Relaxed surfaces of GaInTe3 (Cc)

Miller indices refer to the conventional cell with roughly a = 12.8 Å, b = 7.4 Å, c = 8.2 Å, beta = 121.5°. A slab's termination, or an adsorbate's site, needn't be the most stable one. Unless it was free, the lattice is the bulk crystal's, which may come from another functional.

A (110) slab (6 Ga, 6 In and 18 Te atoms), relaxed in r2SCAN+rVV10 with the first 14 atoms held:
30
Lattice="7.4213 0 0 -3.5746 7.3311 0 0 0 31.9534" pbc="T T F"
Te 0.354 0.122 11.635
Ga 5.235 0.988 11.726
Te 5.497 3.548 12.451
Te 0.315 6.868 13.336
Te 1.401 2.861 14.503
In 3.993 3.67 14.878
Te -2.967 6.429 15.413
In 1.726 7.102 15.675
Ga 0.382 3.159 16.823
Te 5.303 2.306 16.972
Te 0.492 5.645 17.801
Ga -2.049 6.511 17.892
Te 1.788 1.74 18.617
Te 4.028 5.06 19.502
Te 1.158 3.038 7.218
Te 4.883 4.706 8.368
In 0.159 5.009 8.959
Te 4.347 0.568 9.253
In 1.751 1.688 9.536
Ga 3.959 4.984 10.698
Te 1.606 3.998 11.233
Te 5.008 1.132 20.603
In 0.252 1.638 20.969
Te 0.644 4.503 21.45
In -2.037 5.283 21.876
Ga 4.096 1.198 22.973
Te 1.548 0.484 23.203
Ga 1.995 5.046 23.54
Te 4.187 3.729 24.03
Te 1.72 7.145 24.873

A (110) slab (6 Ga, 6 In and 18 Te atoms), relaxed in r2SCAN+rVV10 with the first 13 atoms held:
30
Lattice="7.4213 0 0 -3.5746 7.3311 0 0 0 31.6718" pbc="T T F"
Te 0.177 1.346 12.169
Te 5.109 4.669 13.336
In 0.281 5.478 13.711
Te 4.316 0.906 14.246
In 1.588 1.579 14.508
Ga 4.091 4.968 15.656
Te 1.591 4.114 15.805
Te 0.354 0.122 16.634
Ga 5.235 0.988 16.726
Te 5.497 3.548 17.45
Te 0.315 6.868 18.336
Te 1.401 2.861 19.502
In 3.993 3.67 19.877
Te 1.57 6.556 7.371
In 4.773 2.743 7.632
Te 0.679 2.665 8.145
In 0.081 0.03 8.529
Te -1.92 5.424 9.562
Ga 0.334 6.696 9.668
Te 4.123 1.82 10.58
Ga 1.653 2.744 10.585
Te 1.873 5.294 11.385
Te -3.033 6.425 20.329
In 1.602 5.791 20.422
Te 5.227 2.226 21.984
Ga 0.511 2.746 22.048
Ga -2.075 6.128 22.773
Te 0.524 5.302 22.939
Te 1.367 1.126 23.903
Te 4.316 3.979 23.888

A (33-1) slab (10 Ga, 10 In and 30 Te atoms), relaxed in r2SCAN+rVV10 with the first 10 atoms held:
50
Lattice="7.4213 0 0 0.41 21.1057 0 0 0 23.4612" pbc="T T F"
Te 4.454 7.152 11.454
In 1.726 7.872 11.508
Te 4.3 21.06 11.481
Te 1.401 3.474 11.626
Ga 4.229 11.448 11.616
Te 2.06 17.626 11.605
In 3.993 4.357 11.748
Ga 1.798 14.966 11.66
Te 4.338 14.111 11.825
Te 1.729 10.676 12.008
Te 1.366 2.894 6.761
Te 3.889 6.568 7.008
Te 4.513 15.573 7.023
Te 1.381 18.719 7.247
Te 1.913 10.447 7.3
Te 4.949 20.826 7.323
In 1.786 0.343 7.819
Ga 3.219 4.231 7.82
Ga 1.966 8.003 7.871
In 4.116 18.1 8.042
Te 5.287 3.48 9.289
Te 0.9 14.17 9.301
Te 0.295 6.876 9.396
Te 5.238 10.599 9.422
In 0.466 11.321 9.517
In 5.678 15.118 9.474
Ga 5.368 0.818 9.581
Ga 0.534 18.66 9.772
Te 0.399 0.184 10.293
Te 5.585 17.798 10.48
In 5.318 0.82 13.671
Te 0.344 14.434 13.726
Ga 0.457 4.46 13.798
Ga 5.37 7.942 13.803
Te 5.577 10.616 13.821
In 7.241 17.69 13.844
Te 0.49 7.133 13.996
Te 0.799 20.765 14.042
Te 5.341 3.648 14.123
Te 4.426 16.737 14.522
Ga 1.749 1.359 15.292
In 2.266 15.272 15.6
Ga 3.219 18.653 15.64
Te 4.199 6.86 15.834
In 3.646 11.14 15.78
Te 1.602 3.733 16.04
Te 4.254 21.046 16.067
Te 1.178 17.652 16.789
Te 2.743 8.894 16.972
Te 2.988 13.238 17.33

A (001) slab (8 Ga, 8 In and 24 Te atoms), relaxed in r2SCAN+rVV10 with the first 16 atoms held:
40
Lattice="7.4213 0 0 -0.0038 12.8519 0 0 0 28.4667" pbc="T T F"
Te 0.177 4.991 13.323
Te 3.886 11.417 13.323
Te 0.354 0.363 13.405
Te 4.063 6.789 13.405
Te 4.316 2.875 13.485
Te 0.603 9.301 13.485
In 1.588 2.813 14.205
In 5.297 9.239 14.205
Ga 5.235 0.519 14.262
Ga 1.522 6.945 14.262
Te 5.109 4.807 16.84
Te 1.397 11.233 16.84
Te 5.497 0.544 16.922
Te 1.785 6.97 16.922
Te 1.591 2.282 17.002
Te 5.3 8.708 17.002
In 2.974 9.133 7.704
Ga 0.324 0.727 7.778
Te 1.618 6.942 9.576
Te 5.325 0.402 9.679
Te 5.384 5.025 9.73
Te 1.598 11.502 9.743
Te 1.312 2.804 9.866
Te 4.982 9.29 10.106
In 4.045 2.749 10.497
In 0.289 9.153 10.595
Ga 3.993 6.96 10.687
Ga 0.221 0.651 10.805
Ga 4.082 2.538 17.681
In 0.394 4.705 17.673
Ga 0.381 9.083 17.813
In 3.961 11.133 17.832
In 4.849 5.365 19.642
Te 4.041 2.613 20.344
Te 0.207 8.371 20.357
Te 0.127 4.916 20.525
Ga 5.169 9.062 20.493
Te 6.734 2.127 20.636
Te 4.368 11.458 20.576
Te 3.51 7.22 21.085

A (201) slab (6 Ga, 6 In and 18 Te atoms), relaxed in r2SCAN+rVV10 with the first 14 atoms held:
30
Lattice="7.4194 0 0 -3.7097 12.6844 0 0 0 25.9615" pbc="T T F"
Te 4.412 1.754 10.735
In 4.189 6.856 10.968
Ga 6.776 1.39 11.621
Te 2.772 9.194 11.662
Te 0.491 3.761 12.171
Te -0.702 10.77 12.517
In 3.23 3.188 12.751
Te 4.648 5.527 13.444
Ga 4.353 10.406 13.403
Te 6.928 0.093 13.954
Te 0.702 7.102 14.3
In 0.48 12.204 14.533
Te 2.772 1.859 15.227
Ga 3.066 6.738 15.186
Te 4.407 9.101 7.355
Te 0.725 11.226 8.117
Ga -0.776 9.299 8.436
Te 3.046 5.429 8.883
In 3.23 10.763 9.27
Te 0.815 0.45 9.718
Ga 0.916 5.322 10.175
Te -0.497 7.479 10.424
Te 4.149 9.127 15.722
Ga 4.399 3.476 16.385
In -0.497 8.797 16.396
Te -0.626 2.827 16.477
In 0.32 5.399 16.691
Te 0.646 11.162 17.069
Te 3.149 5.448 17.487
Te -0.641 7.092 18.574

A (10-1) slab (6 Ga, 6 In and 18 Te atoms), relaxed in r2SCAN+rVV10 with the first 10 atoms held:
30
Lattice="7.4194 0 0 0 11.21 0 0 0 25.138" pbc="T T F"
Te 6.481 4.351 11.204
Te 4.648 9.956 11.204
Ga 0.644 2.327 11.837
Ga 3.066 7.932 11.837
Te 3.008 3.063 12.45
Te 0.702 8.668 12.45
In 4.189 0.71 13.214
In 6.94 6.315 13.214
Te 6.928 1.091 13.934
Te 4.201 6.696 13.934
Te 0.852 3.761 7.057
Te 2.858 9.366 7.057
Te 4.337 2.368 8.065
Te 6.792 7.973 8.065
Ga 6.817 2.146 8.337
Ga 4.312 7.751 8.337
In 3.216 0.038 9.079
In 0.493 5.643 9.079
Te 0.479 0.417 9.981
Te 3.231 6.022 9.981
Te 0.893 4.921 15.216
Te 2.816 10.526 15.216
Ga 6.802 2.81 15.994
Ga 4.327 8.415 15.994
Te 4.538 3.723 16.789
Te 6.591 9.328 16.789
In 2.929 1.57 16.879
In 0.78 7.175 16.879
Te 0.547 1.915 18.125
Te 3.163 7.52 18.125

A (31-1) slab (6 Ga, 6 In and 18 Te atoms), relaxed in r2SCAN+rVV10 with the first 10 atoms held:
30
Lattice="8.279 0 0 1.5063 10.9225 0 0 0 23.2975" pbc="T T F"
Te 8.015 6.924 10.88
In 3.643 8.974 10.898
Ga 8.138 1.836 10.996
Te 2.248 3.035 11.054
Te 5.889 10.676 11.304
Te 6.229 3.171 12.033
Te 4.314 6.574 12.221
Ga 7.806 9.092 12.207
In 1.657 5.551 12.273
Te 1.779 10.517 12.418
Te 3.253 1.561 7.023
Te 7.145 8.617 7.193
Te 1.042 5.268 7.31
Ga 4.97 7.616 7.845
In 7.163 3.84 7.986
Te 2.761 8.713 8.303
Ga 2.643 3.584 8.444
In 4.968 0.064 8.548
Te 7.634 1.167 8.46
Te 4.877 5.157 8.708
In 7.14 3.595 14.628
Ga 4.693 7.512 14.693
Te 7.223 8.47 14.737
Te 1.164 5.207 15.025
Ga 3.271 3.539 15.086
Te 2.623 0.998 15.155
In 5.21 0.225 15.342
Te 3.034 8.968 15.843
Te 5.169 5.166 15.99
Te 7.406 1.424 16.326

A (100) slab (12 Ga, 12 In and 36 Te atoms), relaxed in r2SCAN+rVV10 with the first 24 atoms held:
60
Lattice="7.4194 0 0 0 16.3123 0 0 0 30.9717" pbc="T T F"
Te 2.772 1.077 12.714
Te 4.648 5.155 12.714
Te 2.772 9.233 12.714
Te 4.648 13.311 12.714
Te 6.717 2.121 14.172
Te 0.702 6.199 14.172
Te 6.717 10.277 14.172
Te 0.702 14.355 14.172
Ga 4.353 1.406 14.809
Ga 3.066 5.484 14.809
Ga 4.353 9.562 14.809
Ga 3.066 13.64 14.809
Te 3.219 3.298 16.341
Te 4.201 7.376 16.341
Te 3.219 11.454 16.341
Te 4.201 15.532 16.341
In 0.48 2.529 16.611
In 6.94 6.607 16.611
In 0.48 10.686 16.611
In 6.94 14.764 16.611
Te 0.938 0.252 18.258
Te 6.481 4.33 18.258
Te 0.938 8.408 18.258
Te 6.481 12.486 18.258
Te 0.175 1.585 6.844
Te 1.203 15.396 7.206
Te 4.3 14.715 8.541
Te 4.281 2.928 8.619
Te 2.878 7.239 8.606
Te 4.473 10.759 8.613
Ga 6.853 14.716 8.96
Ga 6.626 2.061 9.187
Ga 0.869 6.279 9.748
Ga 6.668 10.476 9.771
Te 0.667 12.479 10.344
Te 0.417 4.019 10.837
Te 7.077 0.168 10.976
Te 6.895 8.15 10.968
In 3.29 11.499 11.045
In 3.205 3.347 11.075
In 4.125 7.395 11.087
In 4.338 15.687 11.124
Te 3.018 5.133 19.306
Te 3.057 13.242 19.773
Te 4.386 1.387 19.887
Ga 0.719 4.743 20.318
Te 4.246 8.984 20.331
Ga 6.888 0.741 20.431
Ga 6.847 8.855 20.445
Ga 0.56 12.886 20.433
In 4.014 15.262 21.406
In 4.306 6.317 21.472
Te 0.458 2.652 21.913
Te 7.17 6.632 21.864
Te 0.448 10.752 21.935
Te 6.876 14.818 21.866
In 3.688 11.306 22.322
In 3.322 2.37 22.416
Te 3.702 4.787 23.692
Te 3.285 16.287 23.823

A (111) slab (6 Ga, 6 In and 18 Te atoms), relaxed in r2SCAN+rVV10 with the first 12 atoms held:
30
Lattice="7.4213 0 0 0.1341 11.0251 0 0 0 26.8314" pbc="T T F"
Te 1.397 10.854 11.27
Te 4.063 5.24 11.461
In 3.855 0.291 12.034
Ga 1.522 5.907 12.021
Te 0.177 3.804 12.544
Te 5.3 9.014 13.006
Ga 0.378 9.804 13.36
Te 4.316 2.278 14.02
Te 1.785 7.624 14.054
In 1.588 2.689 14.614
Te 5.109 5.906 15.37
Te 0.354 0.292 15.561
Te 5.077 4.795 7.339
Te 4.024 8.531 8.16
Te 1.7 2.555 8.429
In 7.459 4.722 8.662
Ga 3.262 10.91 8.907
Ga 3.906 3.626 9.338
Te 5.252 1.328 9.8
Te 0.611 7.189 9.875
In 5.255 7.647 10.481
Ga 5.235 1.014 16.179
In 0.372 6.297 16.184
Te 3.698 10.144 16.622
Te 1.61 3.941 17.108
Ga 4.168 4.676 17.514
In 5.12 7.991 17.557
Te 5.55 2.609 18.189
Te 0.413 8.203 18.16
Te 3.705 6.439 19.359
